Relaxed structures from a DFT study of Au substituting for Si at the Σ13 (510)[001] symmetric tilt grain boundary in diamond-cubic Si

They can include metastable forms and reference structures, such as a clean host or a free molecule. Learned potentials proposed many of the starting structures, and made any amorphous part.

A periodic cell (AuSi231, net moment 1 μB), relaxed in r2SCAN:
232
Lattice="10.8885 0 0 5.4442 13.8801 0 0 0 31.4618" pbc="T T T"
Si 5.049 6.424 0.215
Si 10.495 6.422 0.217
Si 5.805 10.142 0.282
Si 11.25 10.142 0.28
Si 4.03 8.534 0.518
Si 9.476 8.533 0.514
Si 3.298 4.962 0.936
Si 8.742 4.961 0.937
Si 5.912 2.291 1.009
Si 11.356 2.292 1.007
Si 6.976 6.303 1.73
Si 12.421 6.3 1.736
Si 8.011 12.91 1.988
Si 13.456 12.912 1.987
Si 6.316 11.189 2.306
Si 11.763 11.19 2.303
Si 4.553 3.694 2.407
Si 9.998 3.694 2.408
Si 8.412 8.018 2.606
Si 13.855 8.017 2.612
Si 1.59 1.038 2.738
Si 7.036 1.039 2.743
Si 9.89 12.278 3.308
Si 15.328 12.278 3.313
Si 5.82 5.304 3.48
Si 11.264 5.3 3.488
Si 3.062 2.571 3.839
Si 8.509 2.572 3.843
Si 7.245 9.664 3.826
Si 12.686 9.666 3.83
Si 4.382 6.975 4.298
Si 9.826 6.979 4.293
Si 0.265 0.056 4.4
Si 5.71 0.056 4.404
Si 1.775 4.216 4.982
Si 7.222 4.228 4.973
Si 8.625 11.175 4.963
Si 14.06 11.179 4.971
Si 5.806 8.567 5.36
Si 11.248 8.567 5.363
Si 4.392 1.605 5.522
Si 9.839 1.602 5.527
Si 7.176 12.811 5.913
Si 12.609 12.815 5.933
Si 3.095 5.884 5.968
Si 8.538 5.898 5.964
Si 5.803 3.2 6.548
Si 11.247 3.192 6.569
Si 4.517 10.127 6.552
Si 9.958 10.129 6.559
Si 7.147 7.488 7.005
Si 12.593 7.48 6.998
Si 3.05 0.502 7.077
Si 8.505 0.498 7.088
Si 4.444 4.831 7.581
Si 9.886 4.843 7.572
Si 5.857 11.766 7.566
Si 11.281 11.768 7.589
Si 7.167 2.115 8.132
Si 14.013 9.035 8.095
Si 8.561 9.051 8.112
Si 1.723 2.1 8.161
Si 5.782 6.443 8.63
Si 11.232 6.443 8.631
Si 9.866 13.339 8.68
Si 15.355 13.327 8.666
Si 7.227 10.684 9.137
Si 12.697 10.677 9.113
Si 3.088 3.73 9.185
Si 8.521 3.753 9.166
Si 5.82 1.042 9.718
Si 11.256 1.044 9.759
Si 4.439 8.007 9.778
Si 9.882 8.013 9.779
Si 7.111 5.346 10.205
Si 12.558 5.33 10.201
Si 14.03 12.224 10.274
Si 8.508 12.278 10.317
Si 9.92 2.701 10.749
Si 5.893 9.648 10.744
Si 11.359 9.661 10.722
Si 4.499 2.679 10.777
Si 2.984 6.89 11.317
Si 8.435 6.902 11.324
Si 12.568 13.745 11.28
Si 7.091 13.838 11.433
Si 9.991 11.217 11.798
Si 5.776 4.361 11.884
Si 11.22 4.355 11.883
Si 4.517 11.158 11.888
Si 8.493 1.578 12.214
Si 3.112 1.58 12.293
Si 7.182 8.583 12.407
Si 12.605 8.555 12.403
Si 4.315 5.913 12.983
Si 9.751 5.904 12.988
Si 5.68 12.802 13.123
Au 11.204 12.872 13.114
Si 1.823 3.223 13.323
Si 7.242 3.198 13.311
Si 9.088 9.713 13.412
Si 14.463 9.658 13.429
Si 5.289 7.938 13.736
Si 10.729 7.928 13.733
Si 9.664 0.631 13.986
Si 4.144 0.573 14.136
Si 8.603 4.634 14.707
Si 3.173 4.651 14.711
Si 5.988 1.937 14.801
Si 11.403 2.002 14.796
Si 6.731 12.299 15.231
Si 12.15 12.314 15.351
Si 7.764 0.522 15.537
Si 8.533 10.711 15.458
Si 13.933 10.701 15.469
Si 2.231 0.558 15.585
Si 5.058 3.729 16.01
Si 10.497 3.759 16.026
Si 5.833 7.466 15.952
Si 11.278 7.471 15.951
Si 6.839 5.343 16.242
Si 12.289 5.354 16.245
Si 7.594 8.931 16.662
Si 13.025 8.926 16.685
Si 4.965 11.584 16.757
Si 10.407 11.593 16.827
Si 3.905 7.584 17.473
Si 9.351 7.584 17.47
Si 8.331 0.983 17.746
Si 2.851 0.97 17.778
Si 4.561 2.685 18.047
Si 10.02 2.705 18.061
Si 6.338 10.187 18.149
Si 11.775 10.174 18.182
Si 2.471 5.86 18.344
Si 7.914 5.861 18.339
Si 9.275 12.845 18.53
Si 14.739 12.846 18.491
Si 0.992 1.615 19.096
Si 6.443 1.604 19.06
Si 5.069 8.579 19.224
Si 10.506 8.561 19.239
Si 3.642 4.215 19.571
Si 9.082 4.222 19.578
Si 7.81 11.304 19.608
Si 13.269 11.312 19.598
Si 6.505 6.899 20.031
Si 11.949 6.889 20.04
Si 10.621 13.834 20.169
Si 16.056 13.826 20.165
Si 2.276 2.712 20.738
Si 7.713 2.704 20.721
Si 9.111 9.655 20.729
Si 14.56 9.661 20.724
Si 5.086 5.309 21.104
Si 10.53 5.306 21.113
Si 6.487 12.282 21.287
Si 11.94 12.284 21.281
Si 3.726 1.075 21.698
Si 9.164 1.071 21.691
Si 7.794 7.979 21.703
Si 13.242 7.982 21.699
Si 6.375 3.751 22.31
Si 11.819 3.753 22.321
Si 5.082 10.688 22.313
Si 10.53 10.689 22.306
Si 3.742 6.39 22.743
Si 9.185 6.389 22.747
Si 7.831 13.386 22.844
Si 13.273 13.387 22.847
Si 6.446 9.038 23.306
Si 11.892 9.039 23.303
Si 5.056 2.115 23.354
Si 10.498 2.11 23.35
Si 2.333 4.834 23.861
Si 7.777 4.829 23.856
Si 9.169 11.781 23.899
Si 14.61 11.781 23.903
Si 5.11 7.433 24.362
Si 10.556 7.436 24.362
Si 1.02 0.551 24.461
Si 6.464 0.553 24.464
Si 3.656 3.195 24.897
Si 9.1 3.192 24.895
Si 7.81 10.129 24.897
Si 13.252 10.129 24.899
Si 6.451 5.872 25.517
Si 11.895 5.875 25.52
Si 5.077 12.837 25.502
Si 10.521 12.837 25.501
Si 3.777 8.538 25.926
Si 9.223 8.539 25.927
Si 2.368 1.633 26.096
Si 7.813 1.633 26.098
Si 4.999 4.24 26.483
Si 10.443 4.24 26.481
Si 6.394 11.16 26.478
Si 11.837 11.16 26.48
Si 7.905 6.994 27.047
Si 13.348 6.995 27.05
Si 3.787 0.042 27.166
Si 9.232 0.041 27.166
Si 6.371 2.729 27.628
Si 11.815 2.729 27.626
Si 5.106 9.509 27.611
Si 10.55 9.509 27.613
Si 7.795 12.241 27.971
Si 13.239 12.241 27.971
Si 3.73 5.34 28.14
Si 9.175 5.339 28.14
Si 6.581 7.978 28.711
Si 12.025 7.978 28.713
Si 5.204 1.08 28.848
Si 10.648 1.08 28.848
Si 9.062 10.633 29.047
Si 14.507 10.632 29.046
Si 1.856 4.251 29.149
Si 7.299 4.252 29.15
Si 5.604 5.973 29.465
Si 11.049 5.972 29.466
Si 6.638 13.241 29.721
Si 12.083 13.241 29.721
Si 7.703 9.23 30.446
Si 13.148 9.231 30.447
Si 4.873 11.901 30.518
Si 10.317 11.901 30.518
Si 4.14 1.593 30.941
Si 9.584 1.594 30.94
Si 2.366 3.203 31.172
Si 7.81 3.203 31.173
Si 8.565 13.362 31.237
Si 14.01 13.363 31.237

A periodic cell (AuSi231, net moment 1 μB), relaxed in r2SCAN:
232
Lattice="10.8885 0 0 5.4442 13.8801 0 0 0 31.4618" pbc="T T T"
Si 5.042 6.424 0.217
Si 10.488 6.424 0.219
Si 5.8 10.142 0.286
Si 11.243 10.144 0.285
Si 4.024 8.535 0.518
Si 9.469 8.535 0.519
Si 3.289 4.964 0.94
Si 8.733 4.964 0.941
Si 5.904 2.295 1.015
Si 11.348 2.295 1.014
Si 6.966 6.305 1.737
Si 12.411 6.303 1.739
Si 7.999 12.915 1.994
Si 13.444 12.916 1.993
Si 6.304 11.194 2.313
Si 11.746 11.196 2.31
Si 4.542 3.697 2.414
Si 9.986 3.697 2.415
Si 8.399 8.026 2.613
Si 13.843 8.025 2.612
Si 1.578 1.042 2.749
Si 7.024 1.042 2.751
Si 9.87 12.283 3.323
Si 15.315 12.282 3.322
Si 5.806 5.309 3.489
Si 11.25 5.308 3.491
Si 7.229 9.672 3.84
Si 12.67 9.673 3.834
Si 3.05 2.577 3.85
Si 8.495 2.576 3.852
Si 4.368 6.989 4.298
Si 9.811 6.988 4.299
Si 0.251 0.06 4.414
Si 5.696 0.06 4.415
Si 1.762 4.228 4.986
Si 7.205 4.229 4.984
Si 8.598 11.187 4.986
Si 14.041 11.184 4.98
Si 5.786 8.577 5.375
Si 11.228 8.581 5.369
Si 4.376 1.605 5.536
Si 9.822 1.605 5.539
Si 7.143 12.82 5.95
Si 12.591 12.818 5.947
Si 3.075 5.909 5.963
Si 8.52 5.906 5.966
Si 5.784 3.202 6.564
Si 11.233 3.199 6.569
Si 4.488 10.136 6.57
Si 9.938 10.139 6.574
Si 7.132 7.495 7.017
Si 12.573 7.502 7.007
Si 3.04 0.506 7.102
Si 8.483 0.503 7.102
Si 4.426 4.854 7.565
Si 9.873 4.852 7.567
Si 5.804 11.778 7.604
Si 11.265 11.776 7.609
Si 8.539 9.061 8.124
Si 13.981 9.059 8.123
Si 1.708 2.112 8.165
Si 7.148 2.112 8.154
Si 5.762 6.449 8.639
Si 11.204 6.46 8.628
Si 9.855 13.338 8.715
Si 15.288 13.338 8.725
Si 7.199 10.695 9.147
Si 3.064 3.774 9.162
Si 8.508 3.76 9.156
Si 12.659 10.697 9.163
Si 5.796 1.057 9.755
Si 11.24 1.051 9.761
Si 4.42 8.017 9.787
Si 9.868 8.023 9.791
Si 7.1 5.342 10.207
Si 12.54 5.368 10.199
Si 8.494 12.254 10.333
Si 13.94 12.262 10.367
Si 4.487 2.741 10.734
Si 9.926 2.732 10.734
Si 5.867 9.652 10.748
Si 11.321 9.657 10.761
Si 2.97 6.912 11.333
Si 8.41 6.9 11.319
Si 12.5 13.839 11.436
Si 7.103 13.854 11.418
Si 5.778 4.367 11.902
Si 11.202 4.393 11.874
Si 4.503 11.17 11.895
Si 9.916 11.166 11.874
Si 8.524 1.633 12.213
Si 3.068 1.683 12.216
Si 7.137 8.556 12.411
Si 12.603 8.581 12.437
Si 4.306 5.918 12.989
Si 9.737 5.92 12.983
Si 5.713 12.797 13.101
Si 11.017 12.834 13.091
Si 7.281 3.224 13.34
Si 1.82 3.289 13.298
Si 9.013 9.64 13.416
Si 14.475 9.691 13.473
Si 10.719 7.926 13.738
Si 5.275 7.924 13.758
Si 9.762 0.661 13.925
Si 4.205 0.668 13.954
Si 3.205 4.643 14.715
Si 8.634 4.651 14.72
Si 6.037 1.894 14.786
Si 11.485 2.008 14.776
Au 12.189 12.194 15.168
Si 6.761 12.299 15.211
Si 7.904 0.428 15.437
Si 2.331 0.531 15.502
Si 8.471 10.644 15.451
Si 14.127 10.737 15.561
Si 11.309 7.476 15.943
Si 5.111 3.684 16.005
Si 10.54 3.75 16.013
Si 5.824 7.433 15.966
Si 12.321 5.355 16.246
Si 6.856 5.324 16.252
Si 7.58 8.878 16.681
Si 13.051 8.959 16.679
Si 10.319 11.535 16.735
Si 5.084 11.587 16.815
Si 3.912 7.583 17.48
Si 9.373 7.569 17.465
Si 8.352 0.935 17.68
Si 2.881 0.953 17.726
Si 4.584 2.669 18.041
Si 10.035 2.68 18.029
Si 11.764 10.207 18.137
Si 6.399 10.165 18.194
Si 7.934 5.848 18.34
Si 2.484 5.859 18.346
Si 9.285 12.815 18.48
Si 14.771 12.828 18.498
Si 6.472 1.572 19.023
Si 1.014 1.593 19.053
Si 5.08 8.572 19.23
Si 10.519 8.577 19.22
Si 3.662 4.205 19.56
Si 9.099 4.195 19.559
Si 7.85 11.298 19.632
Si 13.272 11.306 19.578
Si 6.52 6.887 20.029
Si 11.958 6.893 20.029
Si 10.633 13.808 20.127
Si 16.078 13.826 20.162
Si 2.287 2.696 20.71
Si 7.728 2.677 20.697
Si 9.14 9.647 20.74
Si 14.561 9.656 20.718
Si 5.1 5.297 21.098
Si 10.54 5.297 21.095
Si 6.499 12.276 21.288
Si 11.952 12.277 21.269
Si 3.741 1.057 21.667
Si 9.183 1.064 21.688
Si 7.807 7.972 21.699
Si 13.251 7.974 21.697
Si 6.391 3.732 22.29
Si 11.834 3.743 22.3
Si 5.086 10.682 22.306
Si 10.553 10.683 22.313
Si 3.753 6.381 22.736
Si 9.195 6.376 22.737
Si 7.846 13.382 22.838
Si 13.284 13.38 22.837
Si 5.064 2.101 23.334
Si 10.511 2.109 23.344
Si 6.454 9.033 23.299
Si 11.908 9.03 23.307
Si 2.343 4.824 23.849
Si 7.785 4.816 23.844
Si 9.181 11.776 23.896
Si 14.617 11.776 23.899
Si 5.119 7.428 24.356
Si 10.563 7.427 24.356
Si 1.032 0.549 24.456
Si 6.472 0.546 24.454
Si 3.666 3.185 24.884
Si 9.111 3.187 24.89
Si 7.817 10.126 24.892
Si 13.263 10.123 24.902
Si 6.458 5.863 25.507
Si 11.903 5.866 25.512
Si 5.085 12.835 25.496
Si 10.529 12.834 25.499
Si 3.787 8.532 25.926
Si 9.228 8.532 25.921
Si 2.376 1.631 26.093
Si 7.818 1.629 26.091
Si 5.004 4.234 26.475
Si 10.449 4.237 26.479
Si 6.4 11.157 26.475
Si 11.843 11.156 26.479
Si 7.907 6.989 27.042
Si 13.352 6.99 27.046
Si 3.793 0.039 27.164
Si 9.237 0.038 27.163
Si 6.376 2.725 27.624
Si 11.82 2.725 27.625
Si 5.111 9.507 27.611
Si 10.552 9.506 27.609
Si 7.797 12.241 27.97
Si 13.242 12.24 27.971
Si 3.733 5.333 28.136
Si 9.178 5.335 28.138
Si 6.583 7.974 28.709
Si 12.026 7.975 28.71
Si 5.205 1.08 28.849
Si 10.649 1.079 28.848
Si 9.062 10.63 29.045
Si 14.508 10.631 29.046
Si 1.856 4.25 29.15
Si 7.3 4.249 29.149
Si 5.604 5.97 29.466
Si 11.048 5.971 29.468
Si 6.637 13.239 29.721
Si 12.082 13.239 29.722
Si 7.7 9.231 30.446
Si 13.144 9.232 30.446
Si 4.87 11.901 30.52
Si 10.314 11.901 30.518
Si 4.136 1.594 30.943
Si 9.58 1.594 30.942
Si 2.361 3.203 31.176
Si 7.805 3.203 31.176
Si 8.561 13.363 31.241
Si 14.006 13.363 31.242

A periodic cell (AuSi231, net moment 1 μB), relaxed in r2SCAN:
232
Lattice="10.8885 0 0 5.4442 13.8801 0 0 0 31.4618" pbc="T T T"
Si 5.049 6.413 0.218
Si 10.493 6.412 0.218
Si 5.805 10.131 0.283
Si 11.248 10.129 0.285
Si 4.028 8.523 0.518
Si 9.472 8.522 0.515
Si 3.299 4.948 0.938
Si 8.743 4.946 0.939
Si 5.913 2.275 1.01
Si 11.359 2.276 1.006
Si 6.975 6.285 1.736
Si 12.42 6.287 1.736
Si 8.012 12.891 1.994
Si 13.453 12.886 1.993
Si 6.315 11.17 2.312
Si 11.757 11.162 2.318
Si 4.551 3.675 2.408
Si 10.002 3.676 2.406
Si 8.409 8.004 2.61
Si 13.854 8.004 2.614
Si 1.587 1.017 2.743
Si 7.035 1.015 2.742
Si 9.883 12.252 3.325
Si 15.325 12.253 3.323
Si 5.818 5.283 3.486
Si 11.263 5.287 3.487
Si 8.516 2.546 3.836
Si 3.06 2.551 3.84
Si 7.238 9.644 3.837
Si 12.682 9.639 3.851
Si 4.38 6.962 4.296
Si 9.824 6.966 4.295
Si 0.267 0.028 4.409
Si 5.712 0.03 4.408
Si 1.776 4.203 4.979
Si 7.232 4.199 4.965
Si 8.616 11.146 4.984
Si 14.057 11.155 4.987
Si 5.798 8.549 5.373
Si 11.242 8.538 5.392
Si 4.388 1.574 5.519
Si 9.838 1.574 5.527
Si 7.16 12.777 5.939
Si 12.604 12.79 5.948
Si 3.092 5.877 5.965
Si 8.531 5.885 5.956
Si 5.814 3.163 6.532
Si 11.247 3.168 6.555
Si 4.501 10.099 6.578
Si 9.952 10.103 6.585
Si 12.587 7.446 7.043
Si 7.145 7.475 7.015
Si 3.061 0.46 7.081
Si 8.508 0.472 7.096
Si 4.482 4.824 7.532
Si 9.881 4.82 7.549
Si 5.837 11.732 7.605
Si 11.276 11.747 7.612
Si 1.73 2.063 8.129
Si 7.156 2.073 8.136
Si 8.565 9.015 8.143
Si 13.987 9.027 8.136
Si 5.778 6.432 8.639
Si 11.223 6.365 8.681
Si 9.864 13.309 8.715
Si 15.316 13.296 8.71
Si 3.146 3.686 9.095
Si 8.494 3.75 9.124
Si 7.227 10.658 9.166
Si 12.669 10.676 9.171
Si 11.259 1.026 9.734
Si 5.825 1.019 9.75
Si 4.403 7.968 9.8
Si 9.887 7.963 9.818
Si 12.611 5.165 10.174
Si 7.124 5.348 10.209
Si 8.511 12.243 10.356
Si 13.965 12.248 10.364
Si 9.954 2.73 10.639
Si 4.531 2.704 10.722
Si 5.859 9.629 10.751
Si 11.327 9.624 10.758
Si 2.93 6.808 11.348
Si 8.425 6.885 11.374
Si 7.1 13.849 11.424
Si 12.568 13.862 11.427
Si 5.785 4.37 11.875
Au 11.137 4.447 11.942
Si 4.503 11.15 11.9
Si 9.964 11.167 11.887
Si 3.119 1.643 12.213
Si 8.564 1.71 12.211
Si 12.564 8.506 12.426
Si 7.144 8.569 12.413
Si 4.317 5.896 12.993
Si 9.676 5.948 13.136
Si 5.677 12.816 13.108
Si 11.143 12.816 13.108
Si 1.925 3.301 13.291
Si 7.283 3.291 13.326
Si 14.456 9.615 13.414
Si 9.005 9.689 13.428
Si 5.281 7.912 13.738
Si 10.673 7.965 13.782
Si 4.268 0.664 13.975
Si 9.697 0.677 13.959
Si 11.43 2.077 14.724
Si 6.024 2.01 14.782
Si 3.211 4.663 14.752
Si 8.557 4.706 14.797
Si 6.73 12.346 15.215
Si 12.201 12.306 15.204
Si 13.964 10.687 15.439
Si 7.776 0.543 15.494
Si 2.315 0.589 15.475
Si 8.506 10.731 15.452
Si 5.086 3.744 16.049
Si 10.5 3.789 16.011
Si 5.823 7.478 15.961
Si 11.276 7.497 15.972
Si 12.291 5.378 16.24
Si 6.816 5.366 16.32
Si 7.582 8.948 16.665
Si 13.032 8.947 16.69
Si 4.968 11.614 16.744
Si 10.423 11.618 16.741
Si 3.906 7.606 17.481
Si 9.346 7.608 17.48
Si 2.863 0.996 17.709
Si 8.323 0.99 17.715
Si 10.022 2.709 18.031
Si 4.565 2.696 18.058
Si 6.331 10.21 18.144
Si 11.774 10.217 18.153
Si 2.472 5.879 18.339
Si 7.914 5.891 18.376
Si 9.29 12.868 18.468
Si 14.735 12.863 18.48
Si 1 1.621 19.053
Si 6.451 1.616 19.052
Si 5.07 8.601 19.228
Si 10.51 8.603 19.227
Si 3.643 4.234 19.569
Si 9.094 4.229 19.566
Si 7.825 11.329 19.578
Si 13.266 11.332 19.588
Si 11.949 6.917 20.027
Si 6.505 6.925 20.051
Si 10.617 13.844 20.14
Si 16.066 13.842 20.145
Si 2.275 2.717 20.714
Si 7.723 2.714 20.712
Si 9.112 9.681 20.722
Si 14.557 9.679 20.72
Si 5.088 5.323 21.104
Si 10.535 5.322 21.1
Si 6.498 12.298 21.267
Si 11.935 12.3 21.27
Si 3.728 1.083 21.678
Si 9.173 1.081 21.68
Si 7.801 8.003 21.708
Si 13.243 7.996 21.695
Si 6.381 3.76 22.301
Si 11.823 3.761 22.304
Si 5.089 10.704 22.3
Si 10.531 10.704 22.303
Si 3.741 6.4 22.74
Si 9.189 6.4 22.739
Si 7.835 13.397 22.834
Si 13.276 13.398 22.834
Si 5.059 2.121 23.34
Si 10.503 2.121 23.341
Si 11.892 9.049 23.299
Si 6.447 9.054 23.307
Si 7.781 4.837 23.849
Si 2.336 4.837 23.852
Si 9.17 11.792 23.896
Si 14.613 11.791 23.892
Si 5.113 7.442 24.357
Si 10.559 7.441 24.357
Si 1.023 0.559 24.453
Si 6.467 0.56 24.455
Si 3.659 3.198 24.888
Si 9.103 3.198 24.888
Si 7.813 10.139 24.898
Si 13.257 10.136 24.892
Si 6.453 5.876 25.511
Si 11.897 5.876 25.513
Si 5.08 12.844 25.495
Si 10.525 12.844 25.497
Si 3.778 8.542 25.923
Si 9.224 8.542 25.922
Si 2.372 1.636 26.091
Si 7.816 1.637 26.092
Si 5.002 4.241 26.477
Si 10.446 4.241 26.477
Si 6.395 11.166 26.478
Si 11.84 11.163 26.475
Si 7.907 6.995 27.043
Si 13.351 6.995 27.045
Si 3.79 0.043 27.163
Si 9.234 0.043 27.162
Si 6.373 2.728 27.625
Si 11.816 2.727 27.624
Si 5.108 9.51 27.608
Si 10.553 9.509 27.608
Si 7.799 12.242 27.972
Si 13.243 12.24 27.97
Si 3.732 5.338 28.137
Si 9.176 5.338 28.138
Si 6.581 7.975 28.708
Si 12.025 7.975 28.71
Si 5.207 1.075 28.848
Si 10.651 1.075 28.848
Si 9.065 10.629 29.046
Si 14.508 10.629 29.046
Si 1.857 4.247 29.147
Si 7.301 4.248 29.149
Si 5.605 5.969 29.465
Si 11.05 5.968 29.465
Si 6.641 13.236 29.724
Si 12.085 13.234 29.723
Si 7.703 9.224 30.444
Si 13.148 9.225 30.446
Si 4.876 11.893 30.52
Si 10.321 11.892 30.522
Si 4.141 1.582 30.941
Si 9.584 1.582 30.941
Si 2.368 3.191 31.17
Si 7.81 3.191 31.172
Si 14.01 13.349 31.243
Si 8.567 13.351 31.243

A periodic cell (AuSi231, net moment 1 μB), relaxed in r2SCAN:
232
Lattice="10.8885 0 0 5.4442 13.8801 0 0 0 31.4618" pbc="T T T"
Si 5.035 6.418 0.218
Si 10.479 6.418 0.219
Si 5.793 10.139 0.287
Si 11.238 10.138 0.286
Si 4.017 8.53 0.523
Si 9.461 8.53 0.52
Si 3.279 4.959 0.941
Si 8.723 4.959 0.943
Si 5.894 2.291 1.016
Si 11.335 2.292 1.015
Si 6.954 6.297 1.742
Si 12.4 6.297 1.743
Si 7.984 12.914 1.996
Si 13.432 12.912 1.996
Si 6.29 11.19 2.314
Si 11.735 11.19 2.313
Si 4.527 3.69 2.417
Si 9.971 3.691 2.42
Si 8.386 8.021 2.613
Si 13.831 8.019 2.617
Si 1.554 1.036 2.753
Si 7.009 1.037 2.755
Si 9.856 12.277 3.324
Si 15.299 12.274 3.329
Si 5.79 5.301 3.494
Si 11.235 5.303 3.494
Si 3.027 2.57 3.848
Si 7.213 9.666 3.839
Si 12.657 9.667 3.841
Si 8.476 2.573 3.86
Si 4.35 6.978 4.307
Si 9.794 6.983 4.301
Si 0.225 0.056 4.424
Si 5.679 0.054 4.419
Si 1.74 4.218 4.99
Si 7.182 4.221 4.996
Si 8.581 11.182 4.984
Si 14.026 11.178 4.991
Si 5.769 8.572 5.373
Si 11.21 8.576 5.374
Si 4.346 1.593 5.533
Si 9.79 1.599 5.554
Si 3.051 5.896 5.973
Si 8.501 5.902 5.969
Si 7.125 12.813 5.95
Si 12.572 12.813 5.957
Si 5.743 3.19 6.563
Si 11.21 3.19 6.575
Si 4.477 10.127 6.58
Si 9.919 10.138 6.575
Si 7.111 7.495 7.015
Si 12.551 7.49 7.013
Si 3.016 0.496 7.108
Si 8.447 0.502 7.129
Si 4.394 4.837 7.583
Si 9.848 4.841 7.57
Si 5.796 11.773 7.611
Si 11.241 11.774 7.618
Si 13.964 9.045 8.126
Si 8.52 9.063 8.124
Si 1.682 2.099 8.172
Si 7.073 2.102 8.173
Si 5.734 6.446 8.627
Si 11.184 6.443 8.637
Si 9.823 13.332 8.732
Si 15.281 13.332 8.731
Si 8.447 3.749 9.13
Si 3.022 3.756 9.184
Si 7.194 10.702 9.164
Si 12.643 10.688 9.157
Si 11.22 1.05 9.779
Si 5.727 1.053 9.811
Si 4.394 7.995 9.794
Si 9.848 8.015 9.78
Si 7.071 5.346 10.188
Si 12.494 5.329 10.226
Si 13.929 12.25 10.358
Si 8.489 12.262 10.377
Si 9.847 2.714 10.697
Si 5.847 9.644 10.737
Si 11.314 9.636 10.749
Si 4.397 2.749 10.818
Si 2.958 6.858 11.345
Si 8.37 6.917 11.3
Si 12.509 13.835 11.434
Si 7.068 13.863 11.469
Si 11.068 4.346 11.842
Si 5.766 4.377 11.888
Si 4.479 11.145 11.886
Si 9.947 11.157 11.895
Si 8.504 1.628 12.23
Si 3.044 1.636 12.382
Si 12.588 8.536 12.412
Si 7.14 8.585 12.399
Si 9.693 5.926 12.946
Si 4.333 5.917 13.006
Si 5.668 12.767 13.112
Si 11.14 12.779 13.122
Si 7.26 3.245 13.317
Au 1.851 3.522 13.357
Si 9.034 9.631 13.415
Si 14.468 9.623 13.423
Si 5.301 7.934 13.738
Si 10.718 7.897 13.729
Si 4.288 0.611 14.035
Si 9.689 0.611 13.966
Si 11.494 1.928 14.674
Si 8.647 4.653 14.689
Si 6.037 1.982 14.818
Si 3.394 4.686 14.826
Si 6.751 12.261 15.205
Si 12.213 12.271 15.211
Si 8.539 10.668 15.444
Si 2.346 0.485 15.487
Si 7.78 0.505 15.503
Si 13.985 10.669 15.451
Si 10.598 3.734 15.901
Si 5.876 7.445 15.945
Si 11.324 7.436 15.933
Si 5.201 3.758 16.089
Si 12.388 5.337 16.207
Si 6.945 5.355 16.274
Si 7.626 8.905 16.672
Si 13.065 8.902 16.667
Si 4.999 11.569 16.748
Si 10.444 11.576 16.741
Si 3.948 7.562 17.46
Si 9.41 7.582 17.471
Si 2.905 0.972 17.704
Si 8.358 0.954 17.709
Si 10.074 2.667 17.96
Si 4.618 2.682 18.064
Si 6.369 10.172 18.144
Si 11.817 10.18 18.14
Si 2.509 5.85 18.34
Si 7.986 5.876 18.352
Si 9.323 12.839 18.466
Si 14.776 12.833 18.477
Si 1.038 1.595 19.035
Si 6.491 1.585 19.054
Si 5.097 8.566 19.215
Si 10.555 8.579 19.225
Si 9.154 4.198 19.519
Si 3.676 4.207 19.572
Si 7.853 11.306 19.576
Si 13.301 11.304 19.578
Si 6.541 6.894 20.027
Si 11.985 6.891 20.029
Si 10.651 13.816 20.137
Si 16.1 13.823 20.138
Si 2.3 2.694 20.707
Si 7.772 2.697 20.691
Si 9.143 9.656 20.712
Si 14.589 9.652 20.712
Si 5.122 5.303 21.098
Si 10.567 5.294 21.085
Si 6.527 12.278 21.263
Si 11.967 12.271 21.263
Si 3.754 1.061 21.67
Si 9.205 1.061 21.673
Si 7.825 7.979 21.693
Si 13.273 7.977 21.695
Si 6.421 3.742 22.285
Si 11.85 3.74 22.299
Si 5.113 10.686 22.294
Si 10.555 10.683 22.298
Si 3.772 6.383 22.736
Si 9.213 6.377 22.725
Si 7.858 13.381 22.831
Si 13.3 13.381 22.826
Si 5.087 2.108 23.326
Si 10.525 2.106 23.339
Si 6.471 9.035 23.296
Si 11.915 9.032 23.296
Si 2.358 4.823 23.846
Si 7.802 4.824 23.845
Si 9.191 11.775 23.89
Si 14.634 11.776 23.887
Si 10.576 7.426 24.349
Si 6.486 0.545 24.447
Si 5.133 7.432 24.356
Si 1.043 0.545 24.45
Si 3.683 3.185 24.878
Si 9.121 3.185 24.885
Si 7.828 10.126 24.892
Si 13.272 10.127 24.89
Si 6.469 5.866 25.508
Si 11.913 5.864 25.508
Si 5.093 12.834 25.492
Si 10.538 12.835 25.493
Si 3.792 8.533 25.921
Si 9.237 8.529 25.917
Si 2.387 1.63 26.086
Si 7.826 1.629 26.088
Si 5.013 4.235 26.474
Si 10.457 4.234 26.475
Si 6.406 11.155 26.472
Si 11.851 11.155 26.472
Si 7.915 6.989 27.044
Si 13.358 6.99 27.043
Si 3.799 0.036 27.16
Si 9.242 0.036 27.159
Si 6.38 2.722 27.622
Si 11.828 2.722 27.621
Si 5.113 9.508 27.608
Si 10.558 9.506 27.606
Si 7.8 12.24 27.968
Si 13.244 12.239 27.97
Si 3.737 5.331 28.134
Si 9.182 5.331 28.136
Si 6.585 7.973 28.708
Si 12.028 7.972 28.709
Si 5.206 1.077 28.848
Si 10.651 1.078 28.846
Si 9.063 10.628 29.043
Si 14.507 10.628 29.046
Si 1.858 4.247 29.148
Si 7.301 4.247 29.148
Si 5.605 5.969 29.466
Si 11.049 5.968 29.468
Si 6.636 13.235 29.72
Si 12.08 13.235 29.721
Si 7.697 9.23 30.446
Si 13.141 9.229 30.447
Si 4.867 11.898 30.52
Si 10.311 11.897 30.52
Si 4.13 1.59 30.942
Si 9.574 1.591 30.939
Si 2.353 3.198 31.177
Si 7.797 3.199 31.176
Si 8.555 13.358 31.244
Si 14.001 13.359 31.244
